Relaxed crystal structures

La3Cu2Sn3 (Cmcm), relaxed in r2SCAN:
{"group": "Cmcm", "cell": {"a": 4.625, "b": 11.502, "c": 15.64}, "sites": [["La", "4c", 0, 0.1259, 0.25], ["La", "8f", 0, 0.4123, 0.1118], ["Cu", "8f", 0, 0.2904, 0.5964], ["Sn", "4c", 0, 0.8271, 0.25], ["Sn", "8f", 0, 0.1242, 0.0383]]}

CaNi2Cu3 (P6/mmm), relaxed in r2SCAN:
{"group": "P6/mmm", "cell": {"a": 4.955, "c": 3.959}, "sites": [["Ca", "1a", 0, 0, 0], ["Ni", "2c", "1/3", "2/3", 0], ["Cu", "3g", 0.5, 0, 0.5]]}

CaNi2Cu3 (Cmmm), relaxed in r2SCAN:
{"group": "Cmmm", "cell": {"a": 4.922, "b": 8.67, "c": 3.95}, "sites": [["Ca", "2a", 0, 0, 0], ["Cu", "4i", 0, 0.3263, 0], ["Cu", "2c", 0.5, 0, 0.5], ["Ni", "4f", 0.25, 0.25, 0.5]]}
